Relaxed structures from a DFT study of interstitial Zn at the Frank partial of interstitial type in Si (Fd-3m)

They can include metastable forms and reference structures, such as a clean host or a free molecule. Learned potentials proposed many of the starting structures, and made any amorphous part.

The defect in the dipole's cell (Si624Zn), relaxed in r2SCAN:
625
Lattice="20.0514 -20.3168 -0.0005 20.2121 20.3168 -0.0013 0 0 15.3992" pbc="T T T"
Si 25.357 -12.391 0.019
Si 18.646 -9.757 0.018
Si 14.112 -9.166 0.003
Si 20.895 -9.009 0.039
Si 14.13 -6.773 0.042
Si 25.56 6.786 0.047
Si 18.796 9.022 0.037
Si 25.578 9.179 0.005
Si 21.044 9.772 0.017
Si 14.337 12.401 0.011
Si 25.372 -10.047 0.058
Si 27.656 -9.518 0.102
Si 27.652 -7.136 0.118
Si 20.918 -6.658 0.079
Si 29.917 -6.556 0.129
Si 23.197 -5.97 0.101
Si 16.364 -5.899 0.067
Si 23.237 -3.593 0.143
Si 16.376 -3.519 0.118
Si 11.796 -2.812 0.12
Si 18.653 -2.738 0.129
Si 21.032 2.751 0.131
Si 27.895 2.823 0.129
Si 23.311 3.532 0.123
Si 16.448 3.607 0.141
Si 23.325 5.912 0.069
Si 16.492 5.983 0.099
Si 9.776 6.563 0.13
Si 18.771 6.671 0.079
Si 12.041 7.141 0.115
Si 12.038 9.521 0.096
Si 14.321 10.057 0.053
Si 29.936 -4.158 0.182
Si 25.523 -2.885 0.172
Si 18.705 -0.365 0.194
Si 20.98 0.379 0.195
Si 14.163 2.896 0.167
Si 9.757 4.166 0.175
Si 25.52 -0.463 0.288
Si 14.172 0.474 0.28
Si 11.913 -0.294 0.425
Si 27.783 0.302 0.443
Si 8.304 -1.339 1.471
Si 31.39 1.36 1.459
Si 6.017 -1.136 1.594
Si 33.795 -1.111 1.555
Si 33.679 1.151 1.584
Si 19.749 -19.147 1.746
Si 35.889 -1.954 1.715
Si 5.957 1.126 1.653
Si 3.847 1.956 1.736
Si 37.813 1.98 1.729
Si 22.099 18.35 1.725
Si 19.953 19.159 1.737
Si 17.562 -15.995 1.833
Si 6.386 -4.768 1.838
Si 8.503 -3.635 1.839
Si 31.195 3.654 1.841
Si 33.31 4.786 1.836
Si 19.939 15.216 1.846
Si 22.133 16.008 1.83
Si 24.119 -16.061 1.867
Si 19.756 -15.203 1.851
Si 26.442 -13.251 1.943
Si 13.08 -13.206 1.867
Si 19.753 -12.872 1.896
Si 15.263 -12.231 1.887
Si 21.987 -12.144 1.918
Si 15.27 -9.874 1.925
Si 10.806 -9.576 1.892
Si 17.498 -9.018 1.946
Si 10.854 -7.197 1.887
Si 33.341 -4.732 1.872
Si 35.635 -4.248 1.855
Si 6.363 4.741 1.896
Si 28.838 7.208 1.891
Si 22.192 9.032 1.945
Si 28.885 9.588 1.892
Si 24.42 9.889 1.925
Si 17.706 12.156 1.913
Si 24.43 12.246 1.885
Si 19.94 12.885 1.892
Si 26.612 13.223 1.865
Si 13.254 13.258 1.935
Si 28.74 -10.439 2.029
Si 22.007 -9.809 1.96
Si 24.283 -9.182 1.985
Si 31.006 -7.505 2.029
Si 24.304 -6.819 2.022
Si 17.514 -6.657 1.988
Si 26.584 -6.202 2.045
Si 12.974 -6.032 1.971
Si 19.775 -5.882 2.007
Si 12.964 -3.595 2.035
Si 19.804 -3.518 2.05
Si 26.727 3.604 2.044
Si 19.912 5.895 2.007
Si 26.717 6.044 1.975
Si 13.106 6.21 2.045
Si 22.174 6.67 1.989
Si 15.386 6.83 2.021
Si 8.694 7.499 2.039
Si 15.407 9.194 1.983
Si 17.683 9.821 1.958
Si 10.957 10.437 2.022
Si 26.614 -3.795 2.087
Si 28.894 -3.152 2.143
Si 22.09 -2.788 2.068
Si 15.223 -2.736 2.051
Si 22.118 -0.411 2.127
Si 17.567 0.423 2.126
Si 24.465 2.747 2.055
Si 17.592 2.8 2.068
Si 10.791 3.159 2.135
Si 19.88 3.531 2.051
Si 13.069 3.803 2.082
Si 15.302 -0.34 2.178
Si 24.384 0.351 2.182
Si 28.836 -0.721 2.443
Si 10.878 0.72 2.424
Si 8.829 -0.068 3.333
Si 30.904 0.068 3.329
Si 5.04 -1.927 3.541
Si 32.637 -1.581 3.495
Si 34.644 1.934 3.542
Si 2.886 -1.158 3.643
Si 36.862 -1.141 3.647
Si 36.803 1.171 3.642
Si 7.156 1.597 3.572
Si 20.762 -18.343 3.675
Si 2.848 1.155 3.66
Si 18.945 18.355 3.666
Si 20.831 -16.001 3.772
Si 23.048 -15.263 3.794
Si 16.466 -15.231 3.764
Si 16.428 -12.909 3.808
Si 23.077 -12.949 3.84
Si 18.64 -12.101 3.825
Si 11.952 -10.235 3.817
Si 9.705 -6.542 3.802
Si 5.183 -4.216 3.753
Si 9.726 -4.152 3.786
Si 32.233 -3.868 3.795
Si 7.445 3.883 3.817
Si 29.967 4.157 3.792
Si 34.51 4.226 3.751
Si 29.986 6.55 3.805
Si 32.12 7.716 3.796
Si 27.738 10.247 3.817
Si 21.05 12.112 3.822
Si 27.783 12.612 3.794
Si 23.262 12.92 3.805
Si 16.616 12.96 3.835
Si 23.227 15.242 3.761
Si 16.647 15.274 3.788
Si 18.863 16.013 3.766
Si 25.356 -12.393 3.868
Si 25.369 -10.05 3.907
Si 18.644 -9.76 3.867
Si 14.113 -9.166 3.853
Si 20.892 -9.012 3.888
Si 14.13 -6.774 3.892
Si 20.915 -6.661 3.929
Si 23.194 -5.974 3.949
Si 16.364 -5.9 3.917
Si 23.324 5.913 3.918
Si 16.492 5.982 3.949
Si 18.771 6.671 3.929
Si 25.558 6.788 3.894
Si 18.796 9.022 3.887
Si 25.577 9.18 3.853
Si 12.037 9.527 3.95
Si 21.044 9.772 3.866
Si 14.32 10.061 3.906
Si 14.336 12.406 3.864
Si 27.654 -9.521 3.951
Si 27.647 -7.141 3.967
Si 29.921 -6.59 3.969
Si 29.897 -4.191 4.035
Si 23.228 -3.597 3.989
Si 16.377 -3.519 3.968
Si 25.509 -2.89 4.018
Si 11.797 -2.812 3.97
Si 18.654 -2.738 3.98
Si 18.706 -0.365 4.044
Si 20.981 0.379 4.045
Si 21.032 2.751 3.98
Si 27.893 2.817 3.98
Si 14.163 2.896 4.017
Si 23.31 3.533 3.971
Si 16.449 3.606 3.99
Si 9.757 4.167 4.025
Si 9.776 6.564 3.98
Si 12.04 7.145 3.967
Si 25.512 -0.467 4.132
Si 14.173 0.474 4.13
Si 11.914 -0.294 4.274
Si 27.773 0.289 4.287
Zn 30.896 -1.878 5.315
Si 8.304 -1.339 5.32
Si 31.38 1.34 5.344
Si 6.017 -1.136 5.444
Si 33.785 -1.112 5.48
Si 5.956 1.126 5.502
Si 33.671 1.149 5.455
Si 19.749 -19.147 5.595
Si 35.887 -1.948 5.579
Si 3.847 1.957 5.585
Si 37.813 1.979 5.577
Si 22.093 18.35 5.577
Si 19.947 19.159 5.593
Si 24.119 -16.06 5.716
Si 17.56 -15.997 5.684
Si 19.754 -15.206 5.701
Si 13.078 -13.21 5.717
Si 19.75 -12.875 5.746
Si 15.261 -12.233 5.737
Si 10.806 -9.576 5.741
Si 10.854 -7.197 5.737
Si 6.386 -4.769 5.688
Si 33.321 -4.717 5.732
Si 35.623 -4.243 5.707
Si 8.504 -3.635 5.688
Si 31.191 3.646 5.694
Si 6.362 4.741 5.746
Si 33.308 4.78 5.687
Si 28.838 7.21 5.738
Si 28.885 9.589 5.74
Si 24.43 12.246 5.734
Si 19.939 12.885 5.743
Si 26.613 13.222 5.714
Si 19.937 15.216 5.697
Si 22.132 16.008 5.68
Si 26.441 -13.25 5.793
Si 21.984 -12.148 5.768
Si 15.269 -9.875 5.775
Si 22.001 -9.815 5.81
Si 24.275 -9.191 5.835
Si 17.497 -9.019 5.796
Si 17.514 -6.657 5.838
Si 12.974 -6.032 5.82
Si 26.716 6.049 5.822
Si 22.175 6.67 5.839
Si 22.192 9.032 5.795
Si 15.407 9.194 5.832
Si 17.683 9.821 5.808
Si 24.42 9.889 5.774
Si 17.705 12.157 5.764
Si 13.251 13.27 5.786
Si 28.739 -10.436 5.88
Si 31.001 -7.494 5.889
Si 24.292 -6.831 5.871
Si 26.569 -6.224 5.894
Si 19.776 -5.882 5.858
Si 26.542 -3.822 5.949
Si 12.964 -3.595 5.885
Si 19.805 -3.518 5.901
Si 22.092 -2.787 5.921
Si 15.223 -2.736 5.9
Si 17.592 2.8 5.918
Si 24.464 2.752 5.904
Si 19.88 3.531 5.901
Si 26.723 3.613 5.889
Si 13.07 3.803 5.932
Si 19.913 5.895 5.857
Si 13.106 6.21 5.896
Si 15.386 6.83 5.87
Si 8.693 7.5 5.89
Si 10.955 10.445 5.88
Si 28.81 -3.197 6.021
Si 22.121 -0.41 5.977
Si 15.301 -0.34 6.027
Si 17.567 0.423 5.976
Si 24.387 0.356 6.03
Si 10.792 3.159 5.985
Si 28.74 -0.723 6.326
Si 10.879 0.721 6.274
Si 8.829 -0.068 7.182
Si 30.829 0.093 7.226
Si 5.041 -1.927 7.39
Si 32.543 -1.579 7.389
Si 7.156 1.597 7.422
Si 34.659 1.941 7.398
Si 20.762 -18.343 7.524
Si 2.887 -1.158 7.492
Si 36.857 -1.14 7.514
Si 2.848 1.155 7.509
Si 36.813 1.172 7.495
Si 18.94 18.354 7.525
Si 20.832 -16 7.622
Si 23.048 -15.262 7.644
Si 16.466 -15.229 7.615
Si 5.183 -4.216 7.603
Si 9.727 -4.151 7.636
Si 29.969 4.167 7.645
Si 34.51 4.23 7.605
Si 32.12 7.719 7.646
Si 27.783 12.612 7.643
Si 23.227 15.241 7.611
Si 16.641 15.275 7.638
Si 18.859 16.013 7.617
Si 16.429 -12.907 7.658
Si 23.077 -12.949 7.69
Si 25.357 -12.392 7.719
Si 18.641 -12.099 7.675
Si 11.952 -10.234 7.667
Si 18.645 -9.759 7.718
Si 14.113 -9.166 7.703
Si 20.893 -9.01 7.739
Si 14.13 -6.773 7.742
Si 9.705 -6.542 7.652
Si 32.234 -3.862 7.652
Si 7.445 3.883 7.667
Si 29.986 6.557 7.655
Si 25.559 6.788 7.745
Si 18.796 9.022 7.737
Si 25.577 9.18 7.702
Si 21.044 9.772 7.716
Si 27.738 10.247 7.666
Si 21.05 12.112 7.672
Si 14.334 12.407 7.713
Si 23.263 12.92 7.655
Si 16.614 12.961 7.686
Si 25.369 -10.048 7.758
Si 27.654 -9.518 7.802
Si 27.647 -7.136 7.82
Si 20.916 -6.658 7.78
Si 29.913 -6.558 7.829
Si 23.195 -5.97 7.801
Si 16.364 -5.899 7.767
Si 16.377 -3.519 7.818
Si 11.797 -2.812 7.819
Si 18.654 -2.738 7.83
Si 21.032 2.751 7.83
Si 27.882 2.853 7.836
Si 23.31 3.533 7.822
Si 16.449 3.606 7.84
Si 23.325 5.913 7.768
Si 16.492 5.983 7.799
Si 9.776 6.564 7.83
Si 18.771 6.671 7.778
Si 12.04 7.145 7.818
Si 12.037 9.527 7.801
Si 14.319 10.062 7.754
Si 29.921 -4.161 7.892
Si 23.223 -3.592 7.85
Si 25.499 -2.876 7.885
Si 18.706 -0.365 7.893
Si 20.981 0.378 7.895
Si 14.163 2.896 7.867
Si 9.757 4.167 7.875
Si 25.503 -0.452 7.99
Si 14.173 0.474 7.979
Si 11.914 -0.294 8.124
Si 27.746 0.358 8.165
Si 8.307 -1.338 9.169
Si 31.398 1.38 9.205
Si 6.02 -1.136 9.292
Si 33.683 1.154 9.301
Si 19.753 -19.146 9.446
Si 35.842 -1.944 9.429
Si 33.731 -1.108 9.35
Si 5.956 1.126 9.351
Si 3.847 1.957 9.434
Si 37.819 1.981 9.429
Si 22.097 18.349 9.427
Si 19.952 19.159 9.444
Si 17.562 -15.994 9.534
Si 6.387 -4.769 9.537
Si 8.504 -3.635 9.537
Si 33.311 4.792 9.541
Si 19.936 15.215 9.546
Si 22.131 16.007 9.53
Si 24.119 -16.06 9.566
Si 19.757 -15.202 9.551
Si 26.442 -13.25 9.643
Si 13.081 -13.202 9.568
Si 19.753 -12.871 9.596
Si 15.264 -12.228 9.587
Si 21.988 -12.143 9.618
Si 15.27 -9.872 9.625
Si 10.806 -9.575 9.591
Si 17.498 -9.017 9.646
Si 10.854 -7.196 9.586
Si 33.323 -4.724 9.585
Si 35.621 -4.243 9.559
Si 31.192 3.672 9.555
Si 6.363 4.741 9.595
Si 28.836 7.213 9.59
Si 22.193 9.032 9.645
Si 28.885 9.592 9.59
Si 24.421 9.888 9.624
Si 17.704 12.156 9.614
Si 24.431 12.245 9.584
Si 19.939 12.884 9.592
Si 26.613 13.222 9.564
Si 13.248 13.265 9.637
Si 28.738 -10.437 9.73
Si 22.008 -9.808 9.66
Si 24.283 -9.18 9.685
Si 30.997 -7.489 9.739
Si 24.303 -6.816 9.722
Si 17.514 -6.656 9.688
Si 26.582 -6.196 9.747
Si 12.974 -6.032 9.67
Si 19.775 -5.881 9.708
Si 12.964 -3.595 9.734
Si 26.719 3.623 9.75
Si 19.913 5.894 9.707
Si 26.713 6.057 9.679
Si 13.106 6.21 9.746
Si 22.175 6.67 9.689
Si 15.386 6.831 9.719
Si 8.693 7.5 9.74
Si 15.407 9.195 9.681
Si 17.683 9.821 9.658
Si 10.953 10.448 9.729
Si 26.611 -3.788 9.788
Si 19.801 -3.517 9.754
Si 28.887 -3.138 9.842
Si 22.085 -2.786 9.777
Si 15.224 -2.736 9.75
Si 22.114 -0.409 9.831
Si 17.568 0.423 9.826
Si 17.592 2.8 9.768
Si 24.462 2.752 9.756
Si 10.791 3.159 9.835
Si 19.88 3.531 9.751
Si 13.07 3.803 9.782
Si 15.302 -0.34 9.877
Si 24.378 0.357 9.888
Si 28.807 -0.697 10.133
Si 10.878 0.721 10.123
Si 8.829 -0.068 11.032
Si 30.859 0.089 11.043
Si 5.046 -1.928 11.239
Si 34.665 1.946 11.243
Si 32.527 -1.582 11.26
Si 2.894 -1.158 11.34
Si 36.816 1.171 11.343
Si 7.155 1.597 11.272
Si 20.765 -18.341 11.375
Si 36.849 -1.143 11.352
Si 2.851 1.155 11.359
Si 18.935 18.354 11.369
Si 20.834 -15.999 11.471
Si 23.05 -15.261 11.494
Si 16.469 -15.226 11.465
Si 16.43 -12.904 11.508
Si 23.078 -12.947 11.539
Si 18.643 -12.097 11.525
Si 11.952 -10.232 11.517
Si 9.705 -6.542 11.502
Si 5.184 -4.217 11.452
Si 9.726 -4.151 11.486
Si 32.241 -3.867 11.509
Si 7.446 3.882 11.517
Si 29.959 4.176 11.497
Si 34.513 4.234 11.455
Si 29.983 6.563 11.507
Si 32.119 7.722 11.496
Si 27.738 10.249 11.517
Si 21.051 12.112 11.521
Si 27.783 12.613 11.494
Si 23.264 12.919 11.505
Si 16.613 12.961 11.535
Si 23.229 15.241 11.46
Si 16.643 15.275 11.487
Si 18.861 16.012 11.466
Si 25.358 -12.39 11.569
Si 25.371 -10.046 11.607
Si 18.647 -9.757 11.567
Si 14.112 -9.164 11.553
Si 20.895 -9.008 11.589
Si 14.13 -6.773 11.592
Si 20.918 -6.657 11.629
Si 16.364 -5.899 11.617
Si 23.324 5.915 11.62
Si 16.493 5.982 11.648
Si 18.771 6.671 11.628
Si 25.557 6.793 11.599
Si 18.796 9.021 11.586
Si 25.576 9.183 11.555
Si 12.036 9.528 11.65
Si 21.045 9.771 11.566
Si 14.32 10.06 11.604
Si 14.334 12.404 11.562
Si 27.655 -9.516 11.651
Si 27.651 -7.133 11.667
Si 29.914 -6.549 11.678
Si 23.197 -5.968 11.651
Si 29.929 -4.151 11.728
Si 23.236 -3.592 11.694
Si 16.375 -3.518 11.67
Si 25.522 -2.881 11.724
Si 11.797 -2.812 11.669
Si 18.651 -2.737 11.682
Si 18.704 -0.365 11.745
Si 20.978 0.38 11.748
Si 21.031 2.752 11.681
Si 27.892 2.831 11.677
Si 14.164 2.895 11.716
Si 23.309 3.534 11.673
Si 16.449 3.606 11.689
Si 9.757 4.167 11.725
Si 9.776 6.564 11.68
Si 12.04 7.145 11.667
Si 25.514 -0.46 11.836
Si 14.173 0.474 11.829
Si 11.914 -0.294 11.974
Si 27.774 0.31 11.985
Si 8.307 -1.338 13.02
Si 31.392 1.357 13.024
Si 6.02 -1.136 13.143
Si 33.681 1.152 13.141
Si 33.743 -1.111 13.175
Si 5.956 1.126 13.202
Si 19.755 -19.146 13.295
Si 35.851 -1.946 13.277
Si 3.847 1.957 13.285
Si 37.821 1.981 13.278
Si 22.102 18.348 13.272
Si 19.957 19.159 13.284
Si 24.119 -16.06 13.416
Si 17.564 -15.994 13.382
Si 19.758 -15.202 13.401
Si 13.078 -13.205 13.417
Si 19.754 -12.871 13.445
Si 15.262 -12.231 13.437
Si 10.806 -9.574 13.442
Si 10.853 -7.196 13.437
Si 6.387 -4.769 13.387
Si 33.328 -4.729 13.434
Si 35.625 -4.245 13.409
Si 8.504 -3.635 13.387
Si 31.188 3.652 13.392
Si 6.363 4.741 13.445
Si 33.306 4.786 13.387
Si 28.835 7.215 13.441
Si 28.884 9.593 13.442
Si 24.43 12.247 13.435
Si 19.94 12.884 13.441
Si 26.613 13.222 13.414
Si 19.941 15.215 13.394
Si 22.135 16.007 13.378
Si 26.442 -13.25 13.492
Si 21.988 -12.143 13.467
Si 15.27 -9.874 13.475
Si 22.009 -9.807 13.51
Si 24.284 -9.18 13.535
Si 17.498 -9.018 13.496
Si 17.514 -6.656 13.538
Si 12.974 -6.032 13.52
Si 26.716 6.048 13.525
Si 22.174 6.671 13.54
Si 22.192 9.032 13.496
Si 15.408 9.192 13.53
Si 17.683 9.82 13.507
Si 24.42 9.891 13.476
Si 17.706 12.155 13.461
Si 13.25 13.262 13.487
Si 28.739 -10.437 13.579
Si 30.998 -7.488 13.586
Si 24.305 -6.816 13.571
Si 26.585 -6.198 13.597
Si 19.776 -5.881 13.558
Si 26.62 -3.79 13.637
Si 12.963 -3.595 13.585
Si 19.806 -3.517 13.601
Si 22.094 -2.786 13.621
Si 15.221 -2.736 13.601
Si 17.592 2.8 13.618
Si 24.465 2.75 13.605
Si 19.879 3.532 13.601
Si 26.726 3.61 13.593
Si 13.07 3.801 13.631
Si 19.912 5.895 13.557
Si 13.107 6.207 13.593
Si 15.386 6.829 13.569
Si 8.694 7.5 13.59
Si 10.953 10.448 13.577
Si 28.898 -3.145 13.693
Si 22.122 -0.409 13.679
Si 15.3 -0.34 13.728
Si 17.565 0.424 13.676
Si 24.389 0.354 13.734
Si 10.791 3.158 13.684
Si 28.811 -0.706 13.984
Si 10.879 0.72 13.973
Si 8.829 -0.068 14.883
Si 30.866 0.081 14.88
Si 5.043 -1.927 15.089
Si 32.534 -1.59 15.08
Si 7.156 1.596 15.122
Si 34.661 1.947 15.086
Si 20.763 -18.342 15.226
Si 2.889 -1.158 15.19
Si 36.871 -1.142 15.191
Si 2.849 1.155 15.21
Si 36.814 1.171 15.19
Si 18.952 18.353 15.211
Si 20.833 -16 15.321
Si 23.049 -15.261 15.344
Si 16.469 -15.226 15.313
Si 5.184 -4.216 15.302
Si 9.726 -4.151 15.336
Si 29.965 4.165 15.341
Si 34.513 4.235 15.299
Si 32.119 7.719 15.346
Si 27.783 12.612 15.345
Si 23.228 15.242 15.311
Si 16.651 15.272 15.333
Si 18.866 16.012 15.313
Si 16.43 -12.905 15.357
Si 23.078 -12.948 15.389
Si 18.643 -12.098 15.374
Si 11.952 -10.234 15.367
Si 9.705 -6.542 15.352
Si 32.247 -3.871 15.354
Si 7.445 3.882 15.367
Si 29.984 6.556 15.354
Si 27.738 10.248 15.368
Si 21.05 12.112 15.371
Si 23.263 12.921 15.355
Si 16.616 12.958 15.383
